Relaxed structures from a DFT study of interstitial Ir in GaN (P63mc)

They can include metastable forms and reference structures, such as a clean host or a free molecule. Learned potentials proposed many of the starting structures, and made any amorphous part.

A periodic cell (Ga150IrN150, charge +3), relaxed in DD-r2SCAN (18.4% exact exchange):
301
Lattice="15.8551 0 0 -7.9275 13.7309 0 0 0 15.4707" pbc="T T T"
Ga -0.003 1.83 0.002
Ga 3.17 1.834 0
Ga 6.344 1.83 0.002
Ga 9.512 1.823 0.009
Ga 12.683 1.823 0.009
Ga -1.586 4.572 0.01
Ga 1.587 4.576 0
Ga 4.754 4.576 0
Ga 7.926 4.572 0.01
Ga 11.098 4.553 0.036
Ga -3.165 7.32 0.041
Ga 0.004 7.326 0.01
Ga 3.17 7.326 0.002
Ga 6.337 7.326 0.01
Ga 9.506 7.32 0.041
Ga -4.757 10.077 0.041
Ga -1.565 10.082 0.036
Ga 1.591 10.073 0.009
Ga 4.749 10.073 0.009
Ga 7.906 10.082 0.036
Ga -6.347 12.819 0.01
Ga -3.167 12.819 0.01
Ga 0.006 12.819 0.009
Ga 3.17 12.816 0.005
Ga 6.335 12.819 0.009
N -0.002 1.83 1.94
N 3.17 1.831 1.938
N 6.343 1.83 1.94
N 9.513 1.831 1.948
N 12.683 1.831 1.948
N -1.588 4.58 1.948
N 1.585 4.577 1.938
N 4.755 4.577 1.938
N 7.929 4.58 1.948
N -0.005 7.323 1.948
N 3.17 7.325 1.94
N 6.345 7.323 1.948
N 1.585 10.07 1.948
N 4.756 10.07 1.948
N -6.341 12.812 1.948
N -3.174 12.812 1.948
N 0 12.815 1.948
N 3.17 12.816 1.946
N 6.341 12.815 1.948
N 11.098 4.577 1.966
N -3.172 7.323 1.971
N 9.513 7.323 1.971
N -4.757 10.069 1.971
N -1.586 10.07 1.966
N 7.927 10.07 1.966
Ga 1.585 0.92 2.571
Ga 4.755 0.92 2.571
Ga 7.927 0.915 2.58
Ga 11.098 0.913 2.583
Ga 14.268 0.915 2.58
Ga 0.004 3.66 2.571
Ga 3.17 3.662 2.573
Ga 6.337 3.66 2.571
Ga 9.511 3.655 2.587
Ga 12.685 3.655 2.587
Ga -1.58 6.405 2.593
Ga 1.589 6.405 2.571
Ga 4.752 6.405 2.571
Ga 7.921 6.405 2.593
Ga 11.098 6.403 2.602
Ga -3.168 9.156 2.602
Ga 0.006 9.156 2.587
Ga 3.17 9.155 2.58
Ga 6.335 9.156 2.587
Ga 9.508 9.156 2.602
Ga -4.757 11.907 2.593
Ga -1.582 11.905 2.587
Ga 1.587 11.901 2.583
Ga 4.754 11.901 2.583
Ga 7.922 11.905 2.587
N 1.585 0.92 4.513
N 4.756 0.92 4.513
N 7.928 0.915 4.523
N 11.098 0.915 4.526
N 14.267 0.915 4.523
N 0.003 3.659 4.513
N 3.17 3.662 4.515
N 6.338 3.659 4.513
N 9.517 3.66 4.53
N 12.679 3.66 4.53
N -1.583 6.406 4.54
N 1.589 6.406 4.513
N 4.752 6.406 4.513
N 7.924 6.406 4.54
N -0.001 9.159 4.53
N 3.17 9.156 4.523
N 6.342 9.159 4.53
N -4.757 11.903 4.54
N -1.582 11.897 4.53
N 1.586 11.901 4.526
N 4.755 11.901 4.526
N 7.923 11.897 4.53
N 11.098 6.409 4.552
N -3.173 9.153 4.552
N 9.514 9.153 4.552
Ga -0.002 1.83 5.145
Ga 3.17 1.833 5.144
Ga 6.343 1.83 5.145
Ga -1.582 4.56 5.139
Ga 1.587 4.576 5.144
Ga 4.754 4.576 5.144
Ga 7.922 4.56 5.139
Ga 0.016 7.327 5.139
Ga 3.17 7.325 5.145
Ga 6.325 7.327 5.139
Ga -6.355 12.828 5.139
Ga -3.16 12.828 5.139
Ga 9.513 1.825 5.156
Ga 12.682 1.825 5.156
Ga 11.098 4.57 5.163
Ga -3.165 7.319 5.16
Ga 9.506 7.319 5.16
Ga -4.757 10.077 5.16
Ga -1.58 10.073 5.163
Ga 1.589 10.073 5.156
Ga 4.752 10.073 5.156
Ga 7.921 10.073 5.163
Ga 0.005 12.817 5.156
Ga 3.17 12.816 5.156
Ga 6.336 12.817 5.156
N -0.005 1.828 7.09
N 3.17 1.832 7.092
N 6.346 1.828 7.09
N 9.515 1.831 7.105
N 12.681 1.831 7.105
N -1.582 4.553 7.085
N 1.585 4.577 7.092
N 4.755 4.577 7.092
N 7.923 4.553 7.085
N 11.098 4.586 7.129
N -3.158 7.315 7.139
N 0.022 7.332 7.085
N 3.17 7.328 7.09
N 6.318 7.332 7.085
N 9.498 7.315 7.139
N -4.757 10.086 7.139
N -1.594 10.065 7.129
N 1.584 10.071 7.105
N 4.757 10.071 7.105
N 7.935 10.065 7.129
N -6.362 12.831 7.085
N -3.153 12.831 7.085
N 0 12.814 7.105
N 3.17 12.816 7.103
N 6.34 12.814 7.105
Ga -1.528 6.374 7.649
Ga 7.868 6.374 7.649
Ga -4.757 11.968 7.649
Ga 1.58 0.932 7.719
Ga 4.76 0.932 7.719
Ga 7.927 0.915 7.728
Ga 11.098 0.912 7.732
Ga 14.269 0.915 7.728
Ga 0.011 3.65 7.719
Ga 6.329 3.65 7.719
Ga 3.17 3.662 7.722
Ga 9.508 3.653 7.731
Ga 12.688 3.653 7.731
Ga 1.601 6.404 7.719
Ga 4.739 6.404 7.719
Ga 11.098 6.41 7.713
Ga -3.173 9.153 7.713
Ga 0.009 9.155 7.731
Ga 3.17 9.154 7.728
Ga 6.332 9.155 7.731
Ga 9.514 9.153 7.713
Ga -1.581 11.908 7.731
Ga 1.588 11.902 7.732
Ga 4.752 11.902 7.732
Ga 7.922 11.908 7.731
N -1.413 6.308 9.606
N 7.753 6.308 9.606
N -4.757 12.1 9.606
N 1.578 0.947 9.667
N 4.763 0.947 9.667
N 7.927 0.916 9.677
N 11.098 0.916 9.679
N 14.269 0.916 9.677
N 0.023 3.64 9.667
N 6.318 3.64 9.667
N 3.17 3.662 9.669
N 9.513 3.672 9.685
N 12.682 3.672 9.685
N 1.615 6.399 9.667
N 4.725 6.399 9.667
N 11.098 6.447 9.738
N -3.206 9.134 9.738
N -0.011 9.149 9.685
N 6.351 9.149 9.685
N 9.546 9.134 9.738
N 3.17 9.154 9.677
N -1.595 11.894 9.685
N 1.584 11.9 9.679
N 4.756 11.9 9.679
N 7.936 11.894 9.685
Ga -2.886 7.158 10.174
Ga 9.227 7.158 10.174
Ga -4.757 10.399 10.174
Ga -0.004 1.829 10.313
Ga 3.17 1.843 10.307
Ga 6.344 1.829 10.313
Ga 9.515 1.819 10.313
Ga 12.681 1.819 10.313
Ga -1.546 4.498 10.313
Ga 7.887 4.498 10.313
Ga 1.596 4.571 10.307
Ga 4.745 4.571 10.307
Ga 0.088 7.328 10.313
Ga 3.17 7.327 10.313
Ga 6.253 7.328 10.313
Ga 1.594 10.078 10.313
Ga 4.747 10.078 10.313
Ga 0.011 12.819 10.313
Ga 3.17 12.816 10.314
Ga 6.33 12.819 10.313
Ga -6.391 12.89 10.313
Ga -3.124 12.89 10.313
Ga 11.098 4.542 10.352
Ga -1.556 10.087 10.352
Ga 7.896 10.087 10.352
Ir -4.757 8.239 11.019
N -3.221 7.352 12.231
N 9.562 7.352 12.231
N -4.757 10.012 12.231
N -0.003 1.829 12.257
N 3.17 1.829 12.252
N 6.344 1.83 12.257
N 9.512 1.827 12.256
N 12.684 1.827 12.256
N -1.592 4.578 12.251
N 1.583 4.578 12.252
N 4.758 4.578 12.252
N 7.933 4.578 12.251
N 11.098 4.553 12.28
N -0.005 7.328 12.251
N 3.17 7.326 12.257
N 6.346 7.328 12.251
N -1.566 10.081 12.28
N 1.588 10.071 12.256
N 4.753 10.071 12.256
N 7.906 10.081 12.28
N -6.345 12.809 12.251
N -3.17 12.809 12.251
N 0.002 12.817 12.256
N 3.17 12.816 12.257
N 6.338 12.817 12.256
Ga 1.585 0.928 12.899
Ga 4.756 0.928 12.899
Ga 7.929 0.914 12.897
Ga 11.098 0.91 12.898
Ga 14.267 0.914 12.897
Ga 9.501 3.636 12.912
Ga 12.694 3.636 12.912
Ga 0.01 3.655 12.899
Ga 3.17 3.662 12.89
Ga 6.33 3.655 12.899
Ga -1.54 6.381 12.903
Ga 1.596 6.401 12.899
Ga 4.745 6.401 12.899
Ga 7.881 6.381 12.903
Ga 0.027 9.158 12.912
Ga 3.17 9.157 12.897
Ga 6.313 9.158 12.912
Ga -1.569 11.923 12.912
Ga 1.59 11.903 12.898
Ga 4.751 11.903 12.898
Ga 7.91 11.923 12.912
Ga -4.757 11.953 12.903
Ga 11.098 6.309 12.994
Ga -3.086 9.203 12.994
Ga 9.427 9.203 12.994
N 1.586 0.912 14.835
N 4.755 0.912 14.835
N 7.927 0.915 14.836
N 11.098 0.916 14.838
N 14.268 0.915 14.836
N -0.003 3.664 14.835
N 3.17 3.662 14.829
N 6.344 3.664 14.835
N 9.513 3.662 14.845
N 12.683 3.662 14.845
N -1.598 6.415 14.824
N 1.581 6.409 14.835
N 4.759 6.409 14.835
N 7.939 6.415 14.824
N -0.001 9.154 14.845
N 3.17 9.155 14.836
N 6.341 9.154 14.845
N -4.757 11.886 14.824
N -1.586 11.9 14.845
N 1.584 11.9 14.838
N 4.756 11.9 14.838
N 7.927 11.9 14.845
N 11.098 6.403 14.884
N -3.168 9.156 14.884
N 9.508 9.156 14.884

A periodic cell (Ga150IrN150, charge +1), relaxed in DD-r2SCAN (18.4% exact exchange):
301
Lattice="15.8551 0 0 -7.9275 13.7309 0 0 0 15.4707" pbc="T T T"
Ga -3.17 7.319 -0.001
Ga -0.003 7.319 -0.001
Ga -3.17 12.814 0
Ga -0.003 12.814 0
N 6.341 7.197 1.797
N 0.001 1.835 1.943
N 3.168 1.822 1.94
N 6.341 1.821 1.939
N 9.514 1.822 1.94
N 12.681 1.835 1.943
N -1.586 4.577 1.942
N 1.586 4.576 1.941
N 4.749 4.552 1.932
N 7.934 4.552 1.932
N 11.097 4.576 1.941
N -3.172 7.32 1.943
N -0.001 7.32 1.943
N 3.175 7.322 1.941
N 9.508 7.322 1.941
N -4.753 10.066 1.943
N -1.586 10.071 1.94
N 1.58 10.066 1.943
N 4.723 10.062 1.857
N 7.96 10.062 1.857
N -6.338 12.815 1.933
N -3.172 12.812 1.946
N 0 12.812 1.946
N 3.165 12.815 1.933
N 6.341 12.839 1.91
Ga 6.341 9.049 2.232
Ga 4.764 11.905 2.514
Ga 7.919 11.905 2.514
Ga 1.583 0.915 2.568
Ga 4.755 0.912 2.572
Ga 7.927 0.912 2.572
Ga 11.1 0.915 2.568
Ga 14.269 0.928 2.569
Ga 0 3.667 2.573
Ga 3.165 3.651 2.569
Ga 6.341 3.651 2.566
Ga 9.518 3.651 2.569
Ga 12.683 3.667 2.573
Ga -1.586 6.405 2.575
Ga 1.586 6.406 2.572
Ga 4.755 6.383 2.552
Ga 7.927 6.383 2.552
Ga 11.097 6.406 2.572
Ga -3.165 9.15 2.566
Ga -0.007 9.15 2.566
Ga 3.171 9.155 2.562
Ga 9.512 9.155 2.562
Ga -4.757 11.897 2.57
Ga -1.586 11.898 2.574
Ga 1.585 11.897 2.57
N 6.342 8.687 4.134
Ir 6.341 10.458 4.361
N 1.586 0.935 4.518
N 4.755 0.915 4.519
N 7.928 0.915 4.519
N 11.096 0.935 4.518
N 14.269 0.982 4.521
N 3.157 3.648 4.515
N 9.526 3.648 4.515
N 0.001 3.678 4.518
N 6.341 3.652 4.516
N 12.682 3.678 4.518
N -1.586 6.405 4.52
N 1.577 6.407 4.519
N 4.719 6.353 4.509
N 7.964 6.353 4.509
N 11.105 6.407 4.519
N -3.137 9.144 4.512
N -0.035 9.144 4.512
N 3.065 9.145 4.526
N 9.617 9.145 4.526
N -4.759 11.903 4.526
N -1.586 11.901 4.522
N 1.587 11.903 4.526
N 4.766 12.008 4.498
N 7.917 12.008 4.498
Ga 3.176 1.834 5.155
Ga 6.341 1.825 5.152
Ga 9.507 1.834 5.155
Ga 0.01 1.865 5.158
Ga 12.672 1.865 5.158
Ga 4.74 4.538 5.151
Ga 7.943 4.538 5.151
Ga -1.586 4.582 5.155
Ga 1.585 4.58 5.151
Ga 11.098 4.58 5.151
Ga 6.341 7.142 5.175
Ga -3.164 7.317 5.155
Ga -0.008 7.317 5.155
Ga 3.158 7.302 5.16
Ga 9.525 7.301 5.161
Ga -4.664 10.071 5.163
Ga -1.586 10.073 5.158
Ga 1.491 10.072 5.163
Ga -3.164 12.824 5.156
Ga -0.008 12.824 5.156
Ga -6.306 12.87 5.169
Ga 3.134 12.87 5.169
Ga 6.341 12.961 5.246
Ga 4.348 10.165 5.416
Ga 8.334 10.165 5.417
N 0.003 1.839 7.103
N 3.174 1.835 7.099
N 6.341 1.831 7.096
N 9.509 1.835 7.099
N 12.68 1.839 7.103
N -1.586 4.579 7.1
N 1.586 4.578 7.096
N 4.756 4.58 7.096
N 7.927 4.58 7.096
N 11.097 4.578 7.096
N -3.17 7.326 7.1
N -0.003 7.326 7.1
N 3.165 7.328 7.107
N 6.341 7.333 7.094
N 9.518 7.328 7.107
N -4.741 10.072 7.11
N -1.586 10.075 7.101
N 1.569 10.072 7.11
N -6.339 12.827 7.108
N -3.171 12.819 7.1
N -0.002 12.819 7.1
N 3.166 12.827 7.108
N 6.341 12.842 7.155
N 4.678 10.089 7.254
N 8.005 10.089 7.254
Ga 1.591 0.934 7.745
Ga 4.758 0.919 7.736
Ga 7.925 0.919 7.736
Ga 11.092 0.934 7.745
Ga 0.001 3.671 7.738
Ga 3.17 3.665 7.735
Ga 6.341 3.661 7.73
Ga 9.512 3.665 7.735
Ga 12.682 3.671 7.738
Ga -1.586 6.408 7.737
Ga 1.576 6.401 7.735
Ga 4.749 6.407 7.74
Ga 7.934 6.407 7.74
Ga 11.107 6.401 7.735
Ga -3.156 9.151 7.746
Ga -0.016 9.151 7.746
Ga 6.341 9.169 7.721
Ga -4.748 11.905 7.746
Ga -1.586 11.905 7.739
Ga 1.575 11.905 7.746
Ga 14.269 0.957 7.768
Ga 3.102 9.124 7.823
Ga 9.581 9.124 7.824
Ga 4.745 11.948 7.802
Ga 7.938 11.948 7.802
N 1.586 0.921 9.683
N 4.756 0.917 9.677
N 7.927 0.917 9.677
N 11.097 0.921 9.683
N 14.269 0.932 9.698
N -0.001 3.666 9.679
N 3.168 3.663 9.675
N 6.341 3.66 9.67
N 9.514 3.663 9.675
N 12.684 3.666 9.679
N -1.586 6.409 9.68
N 1.579 6.405 9.676
N 4.754 6.409 9.677
N 7.929 6.409 9.677
N 11.104 6.405 9.676
N 3.148 9.146 9.734
N 9.534 9.146 9.734
N -3.167 9.153 9.685
N -0.006 9.153 9.685
N 6.341 9.16 9.67
N -4.755 11.902 9.685
N -1.586 11.901 9.681
N 1.583 11.902 9.685
N 4.754 11.918 9.721
N 7.929 11.918 9.721
Ga 0.005 1.841 10.323
Ga 3.174 1.835 10.315
Ga 6.341 1.831 10.312
Ga 9.508 1.835 10.315
Ga 12.678 1.841 10.323
Ga -1.586 4.579 10.316
Ga 1.584 4.577 10.315
Ga 4.757 4.572 10.304
Ga 7.926 4.572 10.304
Ga 11.099 4.577 10.315
Ga -3.169 7.322 10.318
Ga -0.003 7.322 10.318
Ga 3.161 7.307 10.325
Ga 6.341 7.326 10.306
Ga 9.522 7.307 10.325
Ga -4.737 10.077 10.336
Ga -1.586 10.072 10.322
Ga 1.565 10.077 10.336
Ga 4.753 10.071 10.316
Ga 7.93 10.071 10.316
Ga -6.329 12.828 10.331
Ga -3.168 12.82 10.317
Ga -0.005 12.82 10.317
Ga 3.157 12.828 10.331
Ga 6.341 12.837 10.34
N 4.755 4.565 12.243
N 7.928 4.565 12.243
N 6.341 7.316 12.248
N 0.003 1.835 12.261
N 3.172 1.83 12.256
N 6.341 1.828 12.254
N 9.511 1.829 12.256
N 12.68 1.835 12.261
N -1.586 4.577 12.258
N 1.584 4.576 12.257
N 11.098 4.576 12.257
N -3.171 7.323 12.26
N -0.002 7.323 12.26
N 3.161 7.314 12.254
N 9.521 7.314 12.254
N -4.746 10.074 12.267
N -1.586 10.07 12.262
N 1.574 10.074 12.267
N 4.753 10.069 12.257
N 7.93 10.069 12.257
N -6.333 12.821 12.265
N -3.169 12.817 12.258
N -0.003 12.817 12.258
N 3.161 12.821 12.265
N 6.341 12.826 12.269
Ga 1.587 0.921 12.895
Ga 4.757 0.915 12.891
Ga 7.926 0.915 12.891
Ga 11.095 0.921 12.895
Ga 14.269 0.928 12.893
Ga -0.001 3.664 12.894
Ga 3.169 3.659 12.888
Ga 6.341 3.657 12.883
Ga 9.514 3.659 12.888
Ga 12.683 3.664 12.894
Ga -1.586 6.406 12.893
Ga 1.579 6.403 12.896
Ga 4.745 6.394 12.863
Ga 7.938 6.394 12.863
Ga 11.103 6.403 12.896
Ga 3.159 9.147 12.872
Ga 6.341 9.149 12.873
Ga 9.524 9.147 12.872
Ga -3.167 9.151 12.899
Ga -0.006 9.151 12.898
Ga -4.75 11.903 12.898
Ga -1.586 11.901 12.894
Ga 1.578 11.903 12.898
Ga 4.751 11.907 12.877
Ga 7.931 11.907 12.877
N 1.584 0.917 14.836
N 4.756 0.912 14.835
N 7.927 0.912 14.835
N 11.099 0.917 14.836
N 14.269 0.927 14.831
N -0.001 3.663 14.837
N 3.165 3.653 14.83
N 6.341 3.656 14.827
N 9.518 3.653 14.83
N 12.684 3.663 14.837
N -1.586 6.406 14.836
N 1.58 6.404 14.838
N 4.73 6.382 14.794
N 7.953 6.382 14.794
N 11.102 6.404 14.838
N 3.151 9.141 14.809
N 6.341 9.138 14.821
N 9.532 9.141 14.809
N -3.168 9.15 14.84
N -0.005 9.15 14.84
N -4.754 11.897 14.839
N -1.586 11.9 14.837
N 1.581 11.897 14.839
N 4.752 11.911 14.815
N 7.93 11.911 14.815
Ga 6.341 7.258 15.36
Ga 4.729 10.073 15.394
Ga 7.954 10.073 15.394
Ga 6.341 12.826 15.438
Ga 0 1.834 15.468
Ga 3.171 1.827 15.466
Ga 6.341 1.827 15.465
Ga 9.512 1.827 15.466
Ga 12.682 1.834 15.468
Ga -1.586 4.577 15.468
Ga 1.585 4.574 15.467
Ga 4.751 4.563 15.458
Ga 7.932 4.563 15.458
Ga 11.098 4.574 15.467
Ga 3.169 7.317 15.458
Ga 9.514 7.317 15.458
Ga -4.752 10.065 15.465
Ga -1.586 10.07 15.468
Ga 1.58 10.065 15.465
Ga -6.337 12.818 15.458
Ga 3.164 12.818 15.458

A periodic cell (Ga150IrN150, net moment 1 μB), relaxed in DD-r2SCAN (18.4% exact exchange):
301
Lattice="15.8551 0 0 -7.9275 13.7309 0 0 0 15.4707" pbc="T T T"
Ga 9.536 1.845 0
Ga 12.684 1.84 -0.001
Ga -0.021 1.882 0.001
Ga 6.416 1.891 -0.001
Ga -1.591 4.587 0.001
Ga 4.79 4.619 0.002
Ga 7.954 4.599 0
Ga -3.152 7.286 0.003
Ga 6.335 7.306 0.001
Ga -4.704 9.976 0.006
Ga 7.868 9.976 0.013
Ga 4.734 10.058 0
Ga 0.057 12.829 0.005
Ga 3.145 12.821 0.003
Ga 6.208 12.816 0.016
Ga 3.235 1.991 0.068
Ga -2.947 12.834 0.108
Ga -6.808 12.58 0.315
N 6.357 1.844 1.946
N 9.519 1.838 1.945
N 12.682 1.832 1.946
N -1.589 4.578 1.948
N 1.584 4.577 1.943
N 4.763 4.582 1.95
N 7.937 4.584 1.945
N 11.101 4.579 1.944
N -3.171 7.319 1.949
N -0.003 7.321 1.942
N 3.168 7.32 1.945
N 6.338 7.313 1.947
N 9.514 7.326 1.945
N -4.763 10.067 1.947
N -1.586 10.07 1.944
N 1.58 10.07 1.945
N 4.745 10.065 1.948
N 3.156 12.82 1.948
N -0.01 1.829 1.95
N 3.176 1.854 1.988
N 7.904 10.052 1.963
N -3.134 12.815 2.013
N 0.007 12.822 1.952
N 6.305 12.808 1.965
N -6.461 12.764 2.142
Ga 1.576 0.929 2.592
Ga 4.771 0.934 2.594
Ga 7.937 0.922 2.583
Ga 11.097 0.919 2.583
Ga 14.26 0.915 2.59
Ga -0.003 3.666 2.58
Ga 3.172 3.689 2.604
Ga 6.351 3.673 2.583
Ga 9.518 3.666 2.581
Ga 12.683 3.663 2.58
Ga -1.585 6.406 2.582
Ga 1.58 6.408 2.577
Ga 4.752 6.408 2.585
Ga 7.93 6.41 2.582
Ga 11.099 6.408 2.579
Ga -0.002 9.149 2.576
Ga 3.159 9.148 2.581
Ga 6.316 9.131 2.591
Ga -3.168 9.15 2.58
Ga 9.506 9.152 2.588
Ga -4.758 11.899 2.577
Ga -1.554 11.885 2.617
Ga 1.582 11.898 2.587
Ga 4.719 11.892 2.594
Ga 7.812 11.84 2.713
N 1.582 0.919 4.532
N 4.76 0.922 4.531
N 7.931 0.917 4.525
N 11.097 0.914 4.526
N 14.263 0.911 4.531
N -0.003 3.662 4.523
N 3.17 3.672 4.537
N 6.344 3.667 4.524
N 9.514 3.664 4.524
N 12.682 3.662 4.523
N -1.586 6.407 4.524
N 1.581 6.408 4.521
N 4.751 6.408 4.526
N 7.925 6.41 4.525
N 11.096 6.407 4.522
N 6.327 9.145 4.531
N -3.173 9.153 4.522
N -0.002 9.15 4.52
N 3.163 9.151 4.526
N 9.505 9.154 4.529
N -4.759 11.9 4.523
N -1.576 11.894 4.546
N 1.582 11.897 4.528
N 4.739 11.894 4.534
N 7.884 11.878 4.611
Ga -0.007 1.832 5.16
Ga 3.17 1.836 5.156
Ga 6.348 1.837 5.157
Ga 9.514 1.834 5.16
Ga 12.679 1.834 5.161
Ga -1.588 4.577 5.157
Ga 1.579 4.581 5.16
Ga 4.759 4.581 5.162
Ga 7.93 4.579 5.159
Ga 11.098 4.578 5.159
Ga -3.173 7.321 5.155
Ga -0.002 7.322 5.158
Ga 3.165 7.321 5.16
Ga 6.336 7.316 5.165
Ga 9.513 7.319 5.158
Ga 7.912 10.039 5.189
Ga -4.76 10.068 5.156
Ga -1.585 10.061 5.161
Ga 1.58 10.066 5.161
Ga 4.745 10.064 5.168
Ga -6.353 12.812 5.152
Ga -3.171 12.816 5.152
Ga 0.005 12.82 5.165
Ga 3.16 12.817 5.167
Ga 6.306 12.821 5.192
N -0.008 1.832 7.099
N 3.17 1.836 7.093
N 6.35 1.837 7.095
N 9.515 1.834 7.101
N 12.679 1.833 7.101
N -1.589 4.577 7.098
N 1.581 4.581 7.098
N 4.759 4.58 7.1
N 7.93 4.579 7.1
N 11.099 4.577 7.101
N -3.172 7.319 7.096
N -0.002 7.323 7.101
N 3.167 7.322 7.103
N 6.339 7.32 7.106
N 9.512 7.318 7.098
N -4.76 10.064 7.096
N -1.584 10.064 7.097
N 1.582 10.068 7.104
N 4.75 10.067 7.109
N 7.918 10.054 7.116
N -6.35 12.813 7.095
N -3.17 12.815 7.091
N 0.003 12.819 7.102
N 3.165 12.816 7.107
N 6.323 12.818 7.119
Ga 1.583 0.918 7.719
Ga 4.761 0.921 7.713
Ga 7.931 0.918 7.734
Ga 11.097 0.917 7.739
Ga 14.262 0.919 7.739
Ga -0.002 3.664 7.731
Ga 3.17 3.668 7.725
Ga 6.344 3.666 7.733
Ga 9.514 3.663 7.736
Ga 12.683 3.663 7.736
Ga -1.587 6.407 7.734
Ga 1.582 6.408 7.738
Ga 4.753 6.407 7.738
Ga 7.927 6.407 7.737
Ga 11.098 6.407 7.735
Ga -3.169 9.149 7.725
Ga 6.332 9.147 7.748
Ga 9.509 9.146 7.731
Ga -0.002 9.151 7.739
Ga 3.164 9.151 7.74
Ga -4.758 11.899 7.718
Ga -1.582 11.897 7.72
Ga 1.582 11.899 7.74
Ga 4.744 11.897 7.749
Ga 7.914 11.894 7.721
N 4.769 0.927 9.645
N 1.585 0.923 9.655
N 7.935 0.916 9.673
N 11.099 0.917 9.68
N 14.262 0.913 9.675
N 0 3.667 9.67
N 3.172 3.676 9.661
N 6.346 3.67 9.672
N 9.515 3.663 9.678
N 12.685 3.661 9.679
N -1.585 6.406 9.676
N 1.583 6.408 9.68
N 4.754 6.411 9.679
N 7.927 6.409 9.679
N 11.098 6.408 9.677
N -3.162 9.146 9.661
N 9.501 9.146 9.666
N -0.002 9.153 9.681
N 3.166 9.152 9.682
N 6.334 9.151 9.688
N -4.754 11.896 9.657
N -1.572 11.894 9.656
N 1.585 11.899 9.681
N 4.748 11.897 9.688
N 7.907 11.889 9.655
Ga -0.007 1.834 10.291
Ga 3.182 1.841 10.272
Ga 6.351 1.838 10.298
Ga 9.516 1.833 10.313
Ga 12.684 1.832 10.316
Ga -1.584 4.577 10.312
Ga 1.586 4.576 10.311
Ga 4.758 4.579 10.308
Ga 7.931 4.58 10.312
Ga 11.101 4.578 10.312
Ga -3.169 7.321 10.31
Ga -0.002 7.322 10.313
Ga 3.168 7.322 10.314
Ga 6.341 7.32 10.314
Ga 9.513 7.322 10.313
Ga -4.758 10.05 10.269
Ga -1.588 10.071 10.31
Ga 1.581 10.069 10.315
Ga 4.749 10.066 10.318
Ga 7.923 10.068 10.31
Ga -6.36 12.811 10.258
Ga -3.154 12.825 10.261
Ga 0 12.817 10.309
Ga 3.166 12.818 10.314
Ga 6.337 12.813 10.311
N -0.02 1.839 12.22
N 6.368 1.848 12.235
N 3.201 1.863 12.196
N -4.76 10.02 12.191
N -6.382 12.798 12.177
N -3.128 12.834 12.182
N 9.522 1.836 12.256
N 12.685 1.831 12.26
N -1.583 4.577 12.253
N 1.587 4.577 12.257
N 4.766 4.585 12.251
N 7.937 4.584 12.254
N 11.104 4.579 12.256
N -3.166 7.317 12.251
N -0.001 7.324 12.256
N 3.169 7.322 12.258
N 6.343 7.32 12.255
N 9.514 7.321 12.258
N -1.589 10.074 12.257
N 1.582 10.07 12.258
N 4.749 10.066 12.262
N 7.919 10.063 12.259
N 0.007 12.821 12.252
N 3.165 12.82 12.255
N 6.328 12.812 12.258
Ga -4.722 11.87 12.743
Ga 1.602 0.946 12.81
Ga 4.773 0.932 12.847
Ga 7.936 0.921 12.884
Ga 11.102 0.917 12.89
Ga 14.275 0.913 12.884
Ga 0.002 3.656 12.889
Ga 3.18 3.667 12.884
Ga 6.351 3.671 12.884
Ga 9.519 3.666 12.887
Ga 12.689 3.663 12.888
Ga -1.584 6.404 12.888
Ga 1.583 6.407 12.889
Ga 4.757 6.41 12.887
Ga 7.93 6.411 12.889
Ga 11.103 6.409 12.887
Ga -3.173 9.15 12.888
Ga 6.333 9.148 12.886
Ga -0.005 9.155 12.889
Ga 3.163 9.151 12.893
Ga 9.514 9.157 12.879
Ga -1.586 11.909 12.883
Ga 1.583 11.901 12.886
Ga 4.743 11.898 12.886
Ga 7.921 11.9 12.882
N -4.353 11.601 14.635
N 1.591 1.284 14.718
Ir -5.065 13.408 14.727
N 7.965 0.927 14.835
N 11.108 0.918 14.838
N 14.267 0.908 14.842
N 4.866 1.018 14.798
N -0.02 3.702 14.834
N 6.374 3.708 14.832
N 9.524 3.669 14.834
N 12.685 3.664 14.836
N 3.211 3.756 14.831
N -1.575 6.397 14.832
N 1.583 6.418 14.834
N 4.757 6.427 14.831
N 7.935 6.422 14.836
N 11.102 6.404 14.835
N -3.125 9.078 14.833
N 0.007 9.149 14.834
N 3.158 9.148 14.837
N 6.3 9.115 14.832
N 9.506 9.158 14.838
N 7.69 11.785 14.835
N -1.484 11.894 14.835
N 1.597 11.893 14.831
N 4.687 11.884 14.831
Ga 1.581 4.592 15.462
Ga 11.104 4.578 15.469
Ga 0 7.322 15.465
Ga 3.167 7.323 15.468
Ga 9.521 7.32 15.468
Ga -1.577 10.056 15.462
Ga 1.582 10.067 15.469
